Relaxed structures: amorphous SiO2/HfO2 with an oxide layer of 50% Ca and 50% Ge

Each slab has the added oxide between SiO2 below and HfO2 above. Learned potentials melted, quenched and relaxed it. DFT then relaxed only its middle, for up to 12 steps.

A slab (Ca4Ge4Hf24O108Si24), relaxed in r2SCAN:
164
Lattice="10.5 0 0 0 10.5 0 0 0 29" pbc="T T F"
O 4.412 6.795 5.305
O 7.144 5.593 5.406
O 6.762 8.245 5.445
O 9.366 8.758 5.453
O 7.743 0.365 5.639
O 1.712 7.989 5.635
O 1.966 5.513 5.841
Si 6.051 6.814 5.82
O 9.973 4.476 5.888
Si 2.872 6.86 6.026
Si 7.913 9.271 6.034
O 7.751 3.126 6.184
Si 8.308 4.665 6.21
O 5.55 1.588 6.315
Si 0.274 8.526 6.273
Si 7.18 1.645 6.514
Si 0.908 4.649 6.747
O 0.64 10.018 6.764
O 3.124 0.401 6.865
O 1.903 3.441 7.27
Si 4.538 0.977 7.433
O 5.881 6.712 7.432
O 10.245 7.582 7.473
O 8.402 5.485 7.607
O 3.268 7.054 7.603
Si 1.796 0.036 7.735
O 7.734 9.245 7.682
O 4.245 4.676 7.808
O 7.498 1.3 8.092
O 0.429 5.288 8.179
Si 4.544 6.226 8.19
Si 3.195 3.532 8.282
Si 9.655 6.299 8.258
O 5.365 10.351 8.283
O 4.045 2.17 8.391
O 1.057 1.199 8.63
Si 6.973 10.341 8.641
O 2.264 9.379 8.781
O 2.442 3.276 9.724
O 9.161 6.784 9.691
O 4.535 6.463 9.79
Si 1.69 1.824 10.017
O 7.142 10.441 10.222
Si 2.655 9.395 10.367
O 2.696 0.615 10.612
O 6.665 7.673 10.561
O 4.267 8.996 10.586
O 7.344 5.14 10.81
Si 7.955 6.668 10.819
Si 5.057 7.578 10.881
Ca 4.856 1.362 11.13
O 7.899 2.301 11.11
O 0.629 2.166 11.166
O 1.708 8.498 11.212
Si 7.69 0.74 11.59
O 9.793 4.39 11.619
Ge 8.06 3.909 11.844
Ca 0.542 6.775 11.9
O 4.354 3.207 12.049
O 9.037 10.434 11.984
O 8.711 7.084 12.136
Si 0.486 3.438 12.179
O 1.857 4.284 12.264
O 4.914 7.221 12.451
O 6.446 0.653 12.6
Si 3.297 3.863 13.041
O 7.499 3.834 13.449
O 0.846 0.149 13.456
Si 9.762 10.385 13.455
O 0.086 2.981 13.642
O 3.669 5.271 13.741
Ca 7.254 7.931 13.667
Si 4.612 6.542 13.981
O 0.965 6.874 14.055
O 9.434 8.922 14.085
O 8.968 1.109 14.216
O 2.999 2.728 14.178
O 6.076 6.11 14.481
O 3.807 10.466 14.485
Hf 2.141 1.012 14.675
Ca 5.711 1.506 14.732
O 8.667 6.336 14.775
Ge 10.06 7.352 14.812
Si 9.789 2.35 14.921
O 4.064 7.692 14.968
Hf 7.488 4.782 15.305
O 7.156 8.96 15.582
O 8.895 3.37 15.722
O 0.556 1.845 15.808
O 5.979 3.567 15.993
Hf 3.89 9.266 16.189
O 2.209 0.025 16.498
O 9.434 0.11 16.523
O 9.922 7.886 16.526
O 5.243 0.243 16.612
Ge 8.526 9.145 16.553
O 7.682 5.213 17.501
Hf 0.517 0.601 17.597
O 2.593 8.337 17.709
Hf 5.85 3.865 17.946
O 0.841 5.395 17.861
O 5.159 8.543 18.118
O 6.966 1.946 18.163
O 1.431 2.371 18.192
O 5.138 5.738 18.183
Hf 0.82 7.382 18.245
O 7.841 9.26 18.208
Hf 6.062 0.016 18.375
O 4.269 2.886 18.482
O 0.178 9.31 18.51
Ge 0.769 3.93 18.753
Si 5.319 7.096 19.005
O 9.67 0.886 19.215
O 9.568 3.826 19.261
Hf 8.256 5.643 19.311
O 4.35 0.276 19.397
O 9.447 7.281 19.358
Hf 3.004 2.002 19.644
Hf 3.19 8.982 19.598
Hf 8.232 2.18 19.66
O 6.784 7.064 19.796
Hf 9.143 9.386 19.776
O 1.898 0.303 19.937
O 7.043 3.962 19.899
O 1.604 7.633 20.009
O 7.334 0.316 20.105
O 1.924 3.816 20.063
O 4.171 7.372 20.086
O 0.084 2.134 21.617
O 5.33 2.135 21.641
O 0.083 5.633 21.617
O 5.329 5.634 21.64
O 0.083 9.133 21.617
O 5.329 9.134 21.641
O 2.612 2.127 21.826
O 7.857 2.136 21.825
O 2.611 5.629 21.824
O 7.856 5.634 21.825
O 2.612 9.13 21.827
O 7.854 9.135 21.827
Hf 1.498 0.379 22.105
Hf 6.742 0.385 22.122
Hf 1.498 3.878 22.102
Hf 6.742 3.884 22.123
Hf 1.497 7.379 22.102
Hf 6.742 7.383 22.123
Hf 4.077 2.128 23.224
Hf 9.334 2.133 23.205
Hf 4.076 5.628 23.222
Hf 9.334 5.632 23.205
Hf 4.078 9.128 23.224
Hf 9.333 9.133 23.205
O 0.125 0.383 23.573
O 2.929 0.378 23.645
O 5.372 0.382 23.597
O 8.186 0.386 23.64
O 0.128 3.88 23.573
O 2.93 3.878 23.64
O 5.373 3.882 23.598
O 8.188 3.885 23.641
O 0.127 7.384 23.572
O 2.929 7.378 23.64
O 5.373 7.38 23.597
O 8.188 7.383 23.639

A slab (Ca4Ge4Hf24O108Si24), relaxed in r2SCAN:
164
Lattice="10.5 0 0 0 10.5 0 0 0 29" pbc="T T F"
O 4.008 6.889 5.33
O 0.987 2.714 5.468
O 1.86 5.415 5.457
O 1.375 8.033 5.514
O 0.278 0.039 5.661
O 5.607 4.732 5.7
O 6.736 7.254 5.715
Si 2.464 6.873 5.927
O 9.162 8.438 5.868
Si 5.41 6.345 6.024
O 5.872 1.86 6.051
Si 0.933 4.253 6.09
O 9.908 4.815 6.195
Si 0.179 8.973 6.167
Si 1.073 1.298 6.32
O 6.916 9.828 6.314
O 2.594 0.757 6.541
Si 6.163 3.413 6.518
O 7.766 3.491 6.536
Si 7.649 8.38 6.506
Si 6.219 0.589 7.048
Si 8.824 4.387 7.336
O 2.664 7.051 7.547
O 1.383 4.031 7.619
O 5.21 6.527 7.623
O 4.829 0.07 7.744
O 0.527 1.597 7.85
O 0.377 8.959 7.766
Si 3.307 0.58 7.996
O 5.564 3.476 8.018
O 8.032 5.595 8.016
O 7.77 8.082 8.116
O 7.292 1.156 8.16
Si 3.836 6.4 8.474
O 3.392 2.081 8.618
Si 0.557 3.048 8.598
O 9.531 3.603 8.576
O 3.46 4.846 8.597
Si 4.21 3.451 8.882
Si 7.992 6.794 9.046
O 2.446 10.055 8.958
Si 1.075 9.209 9.221
Si 7.174 1.215 9.774
O 9.394 6.908 9.774
O 4.172 7.144 9.85
O 1.373 7.733 9.848
O 6.794 6.486 10.049
O 1.136 3.059 10.101
O 6.327 10.438 10.243
O 4.783 3.403 10.394
O 0.099 9.902 10.361
Si 0.22 6.939 10.678
O 7.697 2.192 10.828
Si 5.452 6.901 10.828
O 0.638 5.452 11.021
Si 1.308 4.042 11.396
O 8.297 9.455 11.544
O 5.814 8.245 11.601
Si 6.683 9.589 11.609
Si 4.448 4.197 11.775
O 2.838 4.344 11.766
O 5.044 5.719 11.816
Si 9.909 9.379 11.787
O 10.355 7.822 11.976
O 0.627 3.393 12.689
O 6.124 10.351 12.899
O 5.009 3.531 13.079
O 10.372 10.145 13.133
Ca 7.038 2.652 13.348
O 2.33 9.083 14.144
Si 0.642 3.607 14.313
O 7.806 8.806 14.409
Si 6.782 10.048 14.401
O 7.572 0.906 14.574
Ge 0.686 9.389 14.554
O 9.553 3.681 14.679
O 1.537 4.853 14.838
Ca 4.004 4.702 14.906
O 1.312 2.24 14.957
O 7.732 6.042 15.043
O 0.096 7.777 14.995
O 5.541 9.691 15.428
O 3.354 6.762 15.547
O 4.232 2.595 15.556
O 7.098 3.354 15.582
Hf 3.639 8.757 15.641
Hf 8.624 7.664 15.827
Ca 9.136 1.621 15.853
Ge 2.792 1.726 15.887
Ge 8.403 4.658 15.975
O 0.181 10.308 15.977
O 2.971 0.049 16.178
Hf 1.244 6.382 16.28
O 9.744 5.992 16.517
O 7.343 1.072 17.325
Hf 5.982 3.022 17.3
O 9.292 3.681 17.288
O 7.228 8.257 17.292
O 7.176 4.982 17.406
O 1.977 7.926 17.381
O 2.21 2.176 17.494
O 4.52 4.493 17.511
O 4.491 8.572 17.583
O 9.71 8.554 17.601
Ca 5.616 6.542 17.731
O 1.585 4.957 17.805
Hf 5.933 10.096 17.775
O 10.08 1.239 17.944
O 4.834 1.31 17.854
Ge 0.182 10.009 17.956
Hf 0.532 3.159 18.231
O 1.762 10.14 18.804
Hf 3.063 8.444 19.034
O 7.089 3.002 19.064
Hf 3.201 4.606 19.107
Hf 8.299 1.308 19.151
Hf 3.219 1.37 19.168
Hf 8.228 4.878 19.16
Hf 8.329 8.152 19.17
O 7.054 6.557 19.439
O 7.105 10.002 19.355
O 3.854 6.546 19.451
O 9.574 6.465 19.59
O 4.25 10.045 19.616
O 9.642 9.988 19.613
O 4.354 3.022 19.676
O 1.844 3.055 19.707
O 9.587 3.101 19.693
O 3.141 1.279 21.288
O 8.392 1.283 21.276
O 3.141 4.779 21.288
O 8.395 4.784 21.273
O 3.138 8.286 21.288
O 8.392 8.293 21.274
O 0.423 1.284 21.479
O 5.67 1.281 21.482
O 0.424 4.781 21.476
O 5.67 4.784 21.474
O 0.421 8.285 21.481
O 5.667 8.284 21.475
Hf 4.556 3.031 21.768
Hf 9.809 3.031 21.759
Hf 4.555 6.533 21.769
Hf 9.811 6.533 21.757
Hf 4.553 10.032 21.771
Hf 9.807 10.035 21.761
Hf 1.893 1.28 22.874
Hf 7.147 1.281 22.864
Hf 1.892 4.778 22.872
Hf 7.146 4.784 22.858
Hf 1.891 8.282 22.875
Hf 7.144 8.284 22.86
O 3.189 3.028 23.244
O 8.44 3.034 23.23
O 3.19 6.531 23.244
O 8.442 6.536 23.227
O 3.189 10.031 23.249
O 8.441 10.035 23.237
O 0.745 3.033 23.295
O 6 3.036 23.29
O 0.748 6.53 23.29
O 6.001 6.534 23.288
O 0.745 10.033 23.295
O 5.999 10.03 23.293

A slab (Ca4Ge4Hf24O108Si24), relaxed in r2SCAN:
164
Lattice="10.5 0 0 0 10.5 0 0 0 29" pbc="T T F"
O 7.545 0.778 5.246
O 10.329 0.141 5.363
O 1.851 8.677 5.474
O 4.796 1.503 5.59
O 2.276 0.732 5.74
O 2.401 5.958 5.692
O 6.737 3.185 5.758
Si 8.825 0.057 5.975
Si 6.364 1.635 6.003
O 4.416 7.71 5.976
O 8.548 8.969 5.97
Si 2.773 7.508 6.128
Si 1.202 10.078 6.068
O 6.147 5.694 6.17
O 2.776 3.269 6.25
Si 3.366 1.736 6.357
O 0.393 4.509 6.706
Si 2.027 4.667 6.66
Si 6.69 4.343 6.871
O 9.346 6.672 6.911
Si 5.548 6.995 6.932
Si 8.456 7.984 7.236
O 8.212 4.478 7.414
O 6.854 7.806 7.444
O 8.913 0.657 7.507
Si 9.656 5.201 7.522
O 6.475 1.238 7.586
O 2.497 7.604 7.727
O 0.888 9.844 7.658
O 3.584 1.217 7.873
O 5.593 3.934 8.013
O 2.55 5.073 8.148
O 4.798 6.534 8.292
O 9.142 8.653 8.54
Si 7.773 1.135 8.569
Si 3.217 6.475 8.638
Si 0.05 9.358 8.96
O 10.115 5.268 9.069
O 8.303 2.53 9.251
Si 3.584 1.616 9.424
Si 5.345 3.781 9.601
O 2.519 2.776 9.711
O 5.075 2.187 9.826
O 7.446 0.216 9.87
O 0.823 8.25 9.885
O 10.339 0.074 10.024
O 2.855 6.724 10.149
O 6.691 4.355 10.304
O 4.121 4.52 10.317
O 3.198 0.455 10.507
Si 7.874 3.311 10.612
Si 10.342 5.029 10.639
Si 2.758 3.822 11.043
O 1.174 4.274 11.006
O 9.074 4.19 11.281
Si 0.702 7.789 11.438
Si 7.433 0.636 11.454
O 10.317 6.413 11.507
O 7.259 2.242 11.641
Si 3.287 6.653 11.689
Si 10.332 10.472 11.659
O 4.729 7.324 11.823
Si 2.72 1.018 11.976
O 6.197 10.347 12.124
O 8.88 0.435 12.159
O 1.128 0.774 12.226
O 3.017 2.617 12.18
O 10.436 8.958 12.217
O 3.04 5.174 12.324
O 2.088 7.606 12.306
O 7.634 7.579 12.644
O 3.632 0.194 13.048
Ge 5.998 7.518 13.016
Ca 8.312 5.561 13.444
Si 5.197 10.348 13.4
O 5.959 5.916 13.806
O 5.197 8.817 14.009
O 5.707 0.956 14.444
Ca 2.652 4.862 14.533
O 7.666 3.747 14.752
O 2.538 2.63 15.323
O 4.779 3.873 15.267
Ge 5.515 5.448 15.44
Ca 2.987 8.357 15.478
O 9.568 5.46 15.59
O 1.554 6.593 15.63
Hf 4.523 1.913 15.656
O 10.168 2.664 15.667
Ge 8.873 3.861 15.931
O 4.076 6.351 15.868
O 3.552 0.162 16.045
Ge 1.21 2.428 16.416
O 6.811 5.93 16.464
O 10.289 8.806 16.639
Hf 10.497 6.849 16.768
O 1.24 0.892 17.268
O 5.27 1.632 17.542
O 1.529 3.622 17.683
O 8.445 3.819 17.706
O 2.151 8.954 17.81
O 8.563 1.193 17.893
Ca 3.09 5.389 17.854
Hf 3.322 0.048 18
O 8.178 9.285 18
O 5.111 9.467 18.024
Hf 10.088 10.29 17.96
O 5.219 4.414 18.14
Hf 6.772 0.263 18.342
Hf 7.113 5.332 18.317
O 8.873 6.539 18.333
O 1.061 6.494 18.449
O 3.241 1.674 19.21
Hf 5.006 2.947 19.427
O 3.545 6.927 19.386
O 10.457 1.445 19.53
Hf 8.721 2.66 19.472
O 6.6 6.935 19.465
Hf 1.801 7.958 19.491
Hf 8.382 8.037 19.494
Hf 1.488 2.833 19.58
Hf 5.024 8.189 19.594
O 6.758 1.669 19.712
O 10.321 9.059 19.689
O 10.289 3.971 20.017
O 3.254 4.055 20.007
O 6.998 4.121 19.995
O 3.345 9.464 20.027
O 6.784 9.463 20.041
O 1.577 2.945 21.648
O 5.078 2.945 21.645
O 8.58 2.947 21.643
O 1.57 8.197 21.64
O 5.079 8.195 21.64
O 8.589 8.197 21.64
O 1.577 0.224 21.835
O 5.078 0.22 21.836
O 8.58 0.223 21.832
O 1.575 5.471 21.837
O 5.076 5.47 21.837
O 8.578 5.473 21.832
Hf 3.324 4.356 22.13
Hf 6.828 4.357 22.127
Hf 10.325 4.354 22.128
Hf 3.325 9.609 22.124
Hf 6.831 9.608 22.122
Hf 10.328 9.604 22.126
Hf 1.577 1.69 23.23
Hf 5.078 1.692 23.227
Hf 8.58 1.69 23.226
Hf 1.574 6.943 23.225
Hf 5.077 6.942 23.224
Hf 8.579 6.942 23.223
O 3.328 2.985 23.603
O 6.829 2.985 23.598
O 10.323 2.982 23.602
O 3.324 8.236 23.592
O 6.83 8.235 23.592
O 10.328 8.234 23.603
O 3.327 0.544 23.651
O 6.829 0.543 23.65
O 10.328 0.539 23.653
O 3.326 5.796 23.652
O 6.828 5.795 23.651
O 10.325 5.791 23.653

A slab (Ca4Ge4Hf24O108Si24), relaxed in r2SCAN:
164
Lattice="10.5 0 0 0 10.5 0 0 0 29" pbc="T T F"
O 3.939 5.173 5.373
O 6.318 6.711 5.35
O 8.316 8.392 5.529
O 1.421 1.264 5.604
O 9.181 1.003 5.67
O 1.202 4.577 5.669
O 3.978 0.631 5.805
O 5.67 9.144 5.837
O 0.269 9.429 5.805
O 8.992 4.563 5.867
O 10.44 6.802 5.876
O 6.534 1.057 6.029
Si 5.37 5.598 6.042
Si 6.825 8.054 6.112
Si 0.126 0.5 6.188
O 6.305 4.277 6.198
Si 9.786 8.22 6.235
Si 2.709 4.539 6.261
Si 10.389 5.257 6.349
Si 5.329 0.082 6.479
Si 2.78 1.459 6.473
O 3.137 3.019 6.558
Si 7.97 1.132 6.752
Si 7.769 4.099 6.857
O 8.038 2.604 7.387
O 4.993 6.322 7.443
O 2.613 5.385 7.645
O 7.034 8.044 7.74
O 0.086 0.824 7.8
O 9.595 8.329 7.851
O 8.042 10.459 7.864
O 2.591 0.856 7.974
O 10.423 5.112 7.984
O 5.168 0.045 8.102
O 7.86 4.992 8.206
Si 8.206 8.943 8.429
Si 3.793 6.082 8.486
Si 1.27 0.757 8.901
O 3.114 7.479 8.964
Si 9.235 4.966 9.076
O 1.437 9.673 9.362
Si 4.826 0.227 9.65
O 4.315 5.224 9.735
O 9.131 3.533 9.876
Si 2.575 8.652 9.937
O 8.235 8.973 10.007
O 4.157 1.64 10.171
O 3.909 9.545 10.245
O 6.283 0.271 10.326
O 1.138 1.634 10.261
O 9.432 6.075 10.25
O 6.534 3.941 10.355
Si 5.263 4.761 10.948
Si 7.949 3.45 10.991
O 1.921 7.949 11.258
Si 8.423 8.847 11.598
O 7.779 2.002 11.662
Si 4.212 2.132 11.719
Si 6.763 0.746 11.785
Si 8.947 6.051 11.814
Si 1.385 1.334 11.862
O 4.479 3.699 11.877
O 5.634 6.005 11.887
O 7.923 7.336 11.95
O 9.986 8.948 11.93
O 8.321 4.581 12.09
O 1.625 10.292 12.156
Si 1.042 8.793 12.348
O 2.773 1.977 12.429
O 7.564 9.982 12.374
O 5.368 1.262 12.534
O 0.171 1.909 12.776
O 9.988 6.353 13.015
Ge 5.987 6.393 13.553
O 5.684 8.043 13.883
O 1.272 8.354 13.864
O 7.52 5.945 14.259
Ge 9.012 6.92 14.448
Ge 10.474 1.404 14.459
O 4.806 5.575 14.592
O 8.82 8.587 14.806
O 8.986 0.69 14.976
O 1.404 0.507 15.118
Ca 4.185 1.269 15.291
O 3.767 9.523 15.459
O 5.91 2.89 15.56
O 0.251 2.723 15.669
Ge 4.92 4.279 15.738
Hf 1.961 8.866 15.663
O 9.742 6.102 15.759
Hf 5.598 8.628 15.773
O 3.264 3.557 15.865
Ca 1.151 4.971 15.931
O 6.529 10.305 15.933
O 2.342 7.038 16.364
Ca 8.148 3.013 16.532
Hf 8.401 9.708 16.544
O 7.202 7.886 16.922
Hf 0.915 1.278 17.116
O 7.226 4.926 17.23
O 3.124 1.314 17.348
O 4.714 4.871 17.445
O 1.23 9.786 17.42
O 9.629 8.191 17.508
O 9.356 1.016 17.56
O 9.815 4.543 17.612
Hf 8.662 6.299 17.647
O 4.8 8.023 17.558
Hf 3.339 3.24 18.016
Hf 3.408 6.7 18.164
O 2.171 4.995 18.297
O 1.429 2.647 18.491
O 7.533 9.885 18.62
O 7.259 2.721 18.777
Hf 6.244 4.617 19.006
O 2.348 8.083 19.013
Hf 0.37 8.331 19.059
Hf 6.286 8.282 19.057
Ca 3.049 10.352 19.114
Hf 0.394 4.334 19.194
Hf 8.352 1.172 19.347
O 7.388 6.439 19.261
O 4.637 3.166 19.483
O 10.197 6.371 19.475
O 4.82 6.291 19.607
O 9.765 2.744 19.748
O 4.949 9.63 19.697
O 10.057 9.971 19.717
O 0.931 1.065 21.285
O 6.181 1.065 21.287
O 0.931 4.574 21.283
O 6.181 4.57 21.287
O 0.933 8.072 21.284
O 6.182 8.071 21.287
O 3.654 1.075 21.48
O 8.903 1.076 21.48
O 3.654 4.574 21.481
O 8.903 4.574 21.479
O 3.654 8.073 21.48
O 8.905 8.073 21.48
Hf 4.768 2.825 21.773
Hf 10.017 2.826 21.77
Hf 4.769 6.325 21.77
Hf 10.019 6.324 21.768
Hf 4.77 9.824 21.77
Hf 10.02 9.824 21.768
Hf 2.183 1.071 22.869
Hf 7.434 1.072 22.871
Hf 2.183 4.573 22.869
Hf 7.434 4.573 22.871
Hf 2.183 8.072 22.869
Hf 7.435 8.072 22.87
O 0.891 2.825 23.239
O 6.141 2.823 23.244
O 0.89 6.325 23.241
O 6.141 6.327 23.243
O 0.89 9.824 23.241
O 6.141 9.825 23.243
O 3.331 2.823 23.297
O 8.582 2.825 23.297
O 3.331 6.323 23.294
O 8.583 6.322 23.295
O 3.331 9.823 23.294
O 8.582 9.823 23.293

A slab (Ca4Ge4Hf24O108Si24), relaxed in r2SCAN:
164
Lattice="10.5 0 0 0 10.5 0 0 0 29" pbc="T T F"
O 1.486 5.811 5.238
O 1.448 0.438 5.531
O 2.027 2.975 5.494
O 0.643 8.482 5.594
O 9.312 0.175 5.912
O 3.98 1.221 5.909
O 10.128 4.132 5.991
Si 1.259 4.335 5.951
O 6.756 0.891 6.075
Si 1.515 7.2 6.147
Si 2.407 1.551 6.227
O 5.111 9.277 6.155
Si 0.287 9.986 6.154
O 3.102 7.544 6.361
Si 5.26 0.381 6.48
Si 8.188 0.898 6.887
Si 4.492 8.036 7.039
O 8.543 2.497 7.213
Si 9.067 4.085 7.246
O 7.865 5.227 7.167
O 5.612 6.841 7.234
O 1.867 4.511 7.454
O 0.76 6.857 7.553
O 0.387 9.993 7.777
O 2.063 1.444 7.858
Si 6.961 6.324 8.033
O 5.217 0.581 8.08
O 8.077 10.421 8.232
Si 0.943 5.465 8.374
O 10.018 4.666 8.497
O 7.754 7.709 8.466
O 4.125 8.691 8.495
Si 0.948 0.635 8.778
Si 7.725 9.159 9.199
Si 4.861 9.972 9.188
O 10.195 1.472 9.408
O 6.574 5.694 9.494
O 1.853 5.549 9.688
O 6.24 9.412 9.785
O 1.639 10.371 10.031
O 4.154 0.389 10.295
O 8.612 8.982 10.567
Si 9.512 1.519 10.905
Si 6.985 6 11.043
O 7.948 1.149 11.097
O 4.237 3.067 11.335
Si 1.813 5.502 11.287
O 8.562 5.816 11.315
O 9.618 3.034 11.424
Si 4.176 1.43 11.537
Si 1.526 0.115 11.63
O 0.576 6.519 11.561
O 6.659 7.497 11.621
O 3.379 5.595 11.81
O 0.01 0.652 11.866
O 1.361 4.131 12.012
O 6.027 4.975 11.952
Si 7.876 8.55 11.981
O 2.681 1.156 12.146
Si 4.469 4.424 12.214
O 5.492 1.047 12.366
Si 7.118 0.937 12.548
Si 9.752 6.313 12.509
Si 10.473 3.603 12.65
O 1.659 9.283 12.555
O 7.393 9.83 12.822
O 8.903 7.674 12.935
O 9.529 4.79 13.271
O 7.561 2.019 13.623
O 0.432 2.62 13.803
O 4.502 4.125 13.82
Ca 7.211 4.171 13.968
O 0.344 6.635 13.963
Ge 1.267 9.395 14.254
O 10.072 9.508 14.615
O 1.919 0.388 14.944
O 2.139 8.07 15.042
Si 1.411 6.576 15.136
Ge 0.858 1.76 15.214
O 4.559 9.579 15.224
O 2.724 5.634 15.484
O 7.369 5.944 15.5
Ca 9.058 7.431 15.465
Ca 4.379 7.519 15.693
Hf 3.833 3.803 15.756
O 4.601 1.993 15.874
O 9.831 1.396 15.963
O 7.849 9.33 16.049
O 1.847 2.783 16.229
Ge 4.444 0.327 16.325
Ge 9.391 10.189 16.251
O 0.544 6.365 16.474
O 5.39 4.559 16.66
O 10.456 9.023 17.109
Hf 6.917 5.772 17.389
O 5.778 0.253 17.572
O 5.715 7.613 17.561
O 3.271 0.22 17.713
Ca 7.029 2.179 17.654
O 8.07 4.166 17.838
O 3.078 7.596 17.771
O 8.508 0.372 17.858
O 3.14 4.075 17.875
O 8.261 7.373 17.871
Hf 1.853 5.836 17.963
Hf 7.086 9.159 18.009
O 0.865 0.677 18.189
Hf 1.619 2.528 18.394
O 0.548 4.354 18.423
Hf 1.584 9.219 18.361
O 0.832 7.181 18.975
O 5.399 2.331 19.22
O 5.595 5.683 19.253
Hf 4.444 7.499 19.327
Hf 4.476 0.462 19.407
Hf 9.291 3.954 19.436
Hf 9.699 0.609 19.491
Hf 4.438 4.069 19.473
Hf 9.491 7.638 19.483
O 5.555 9.234 19.568
O 0.164 2.388 19.777
O 3.048 5.795 19.845
O 8.191 9.261 19.825
O 0.23 9.38 19.85
O 2.965 2.248 19.863
O 8.193 2.253 19.866
O 3.029 9.295 19.894
O 8.609 5.811 19.965
O 9.417 0.546 21.543
O 9.419 4.043 21.547
O 9.421 7.54 21.547
O 4.17 0.536 21.555
O 4.174 4.039 21.552
O 4.174 7.531 21.558
O 1.643 0.531 21.739
O 6.889 0.546 21.747
O 1.644 4.031 21.741
O 1.648 7.53 21.746
O 6.892 4.048 21.752
O 6.892 7.543 21.75
Hf 2.76 2.283 22.032
Hf 8.005 2.296 22.032
Hf 2.762 5.779 22.036
Hf 8.007 5.795 22.036
Hf 2.76 9.282 22.037
Hf 8.005 9.295 22.03
Hf 0.17 0.534 23.127
Hf 5.421 0.541 23.14
Hf 0.171 4.032 23.13
Hf 5.421 4.041 23.142
Hf 0.172 7.532 23.131
Hf 5.423 7.539 23.145
O 4.127 2.291 23.509
O 9.377 2.291 23.503
O 4.124 5.783 23.518
O 9.375 5.79 23.509
O 4.124 9.288 23.516
O 9.374 9.295 23.501
O 1.319 2.28 23.554
O 6.57 2.292 23.562
O 1.316 5.779 23.555
O 6.569 5.795 23.568
O 1.315 9.281 23.554
O 6.567 9.293 23.559

A slab (Ca4Ge4Hf24O108Si24), relaxed in r2SCAN:
164
Lattice="10.5 0 0 0 10.5 0 0 0 29" pbc="T T F"
O 3.78 10.468 5.423
O 1.109 0.936 5.502
O 9.047 0.356 5.713
O 6.567 9.819 5.682
O 8.426 7.992 5.84
Si 2.573 0.771 6.183
Si 8.095 9.594 6.214
Si 10.237 1.318 6.337
O 10.096 2.97 6.347
O 6.473 6.124 6.339
Si 5.128 10.182 6.347
O 3.135 2.263 6.521
O 8.878 5.301 6.586
Si 7.968 6.648 6.696
O 5.051 3.951 6.866
O 5.435 1.147 7.029
O 4.681 8.892 7.232
Si 4.541 2.48 7.317
Si 9.962 4.317 7.309
Si 5.628 5.337 7.49
O 0.673 5.413 7.589
O 2.347 10.496 7.618
O 8.275 9.634 7.827
O 10.433 0.871 7.892
O 2.32 7.533 8.007
O 4.578 6.407 8.097
Si 3.906 7.888 8.246
O 7.896 7.128 8.265
Si 0.96 6.769 8.483
O 10.276 7.886 8.47
Si 1.273 0.52 8.723
O 6.603 4.826 8.688
O 9.624 3.639 8.756
Si 8.754 8.41 8.779
O 4.354 2.448 8.924
O 1.868 1.888 9.39
O 4.162 8.316 9.795
Si 3.105 2.768 9.938
O 0.949 6.317 10.03
O 0.914 10.18 10.047
O 2.637 4.287 10.125
Si 9.551 3.251 10.286
Si 6.748 4.992 10.351
O 8.427 8.563 10.363
O 9.665 1.579 10.636
O 7.997 3.562 10.653
O 5.653 6.3 10.685
O 8.005 5.945 10.946
Si 4.393 7.228 11.01
O 5.748 3.877 11.137
O 0.214 3.982 11.073
Si 1.737 5.338 11.068
Si 0.24 0.512 11.292
O 3.693 2.333 11.395
O 3.077 6.413 11.381
Si 8.22 7.412 11.536
Ca 7.062 1.766 11.559
Si 4.712 3.306 12.225
O 10.331 9.777 12.245
O 1.199 1.369 12.307
O 4.586 8.119 12.423
O 9.513 7.354 12.535
O 7.115 7.987 12.574
O 1.423 5.303 12.667
O 8.492 1.35 13.069
O 5.498 2.31 13.255
Ca 0.229 3.659 13.266
O 4.138 4.353 13.292
Si 10.069 8.623 13.342
Si 5.809 8.14 13.484
Si 1.64 1.101 13.874
Ca 2.984 6.211 13.902
O 2.328 10.162 14.07
Si 8.976 0.57 14.328
O 2.368 2.461 14.313
O 0.767 8.073 14.299
O 9.057 9.429 14.355
O 5.977 9.492 14.366
O 5.484 6.867 14.471
O 0.047 1.138 14.621
Hf 4.482 3.166 14.985
Ge 1.867 9.016 15.338
O 10.428 3.789 15.485
O 7.932 0.856 15.59
O 6.098 4.337 15.609
Ge 6.244 0.115 15.666
O 3.185 7.928 15.654
O 4.923 1.215 15.784
O 3.399 4.626 15.819
Ge 5.84 6.011 15.956
Ge 0.731 2.42 16.168
O 1.837 0.997 16.272
O 7.313 6.617 16.67
Ca 8.545 4.392 17.111
O 1.439 9.104 17.069
O 6.726 9.889 17.23
O 9.94 2.18 17.446
O 4.743 6.324 17.393
O 1.809 3.059 17.517
O 7.231 2.554 17.589
O 9.74 6.371 17.611
O 9.416 9.665 17.618
Hf 3.218 1.122 17.745
O 4.394 2.824 17.673
O 2.026 6.223 17.67
O 4.086 9.787 17.697
Hf 3.071 7.939 17.796
Hf 8.493 7.888 17.825
Hf 8.307 0.927 17.929
Hf 3.149 4.567 17.853
O 6.925 4.645 18.997
Hf 0.454 9.706 19.046
O 1.675 0.871 19.054
Hf 5.911 2.801 19.068
Hf 0.549 6.187 19.124
O 6.925 7.989 19.101
Hf 5.603 9.757 19.106
Hf 0.501 2.811 19.191
Hf 5.839 6.23 19.213
O 1.662 8.086 19.325
O 6.909 0.846 19.398
O 9.711 4.376 19.478
O 1.731 4.476 19.462
O 4.426 4.623 19.541
O 4.382 7.942 19.521
O 4.412 1.016 19.554
O 9.622 0.965 19.594
O 9.617 7.98 19.58
O 0.287 2.729 21.223
O 5.54 2.73 21.228
O 0.29 6.226 21.221
O 5.539 6.231 21.229
O 0.289 9.727 21.223
O 5.543 9.726 21.227
O 3.014 2.732 21.425
O 8.26 2.731 21.416
O 3.013 6.233 21.423
O 8.262 6.233 21.416
O 3.012 9.734 21.425
O 8.264 9.73 21.417
Hf 4.128 0.982 21.716
Hf 9.377 0.982 21.704
Hf 4.129 4.484 21.713
Hf 9.377 4.481 21.703
Hf 4.126 7.984 21.715
Hf 9.379 7.981 21.703
Hf 1.541 2.731 22.809
Hf 6.794 2.729 22.811
Hf 1.54 6.229 22.809
Hf 6.796 6.231 22.81
Hf 1.539 9.73 22.81
Hf 6.796 9.728 22.811
O 0.248 0.981 23.178
O 2.688 0.982 23.24
O 5.502 0.98 23.185
O 7.943 0.98 23.232
O 0.247 4.482 23.177
O 2.689 4.482 23.237
O 5.501 4.484 23.186
O 7.941 4.481 23.229
O 0.247 7.981 23.178
O 2.686 7.982 23.238
O 5.5 7.986 23.185
O 7.944 7.98 23.233
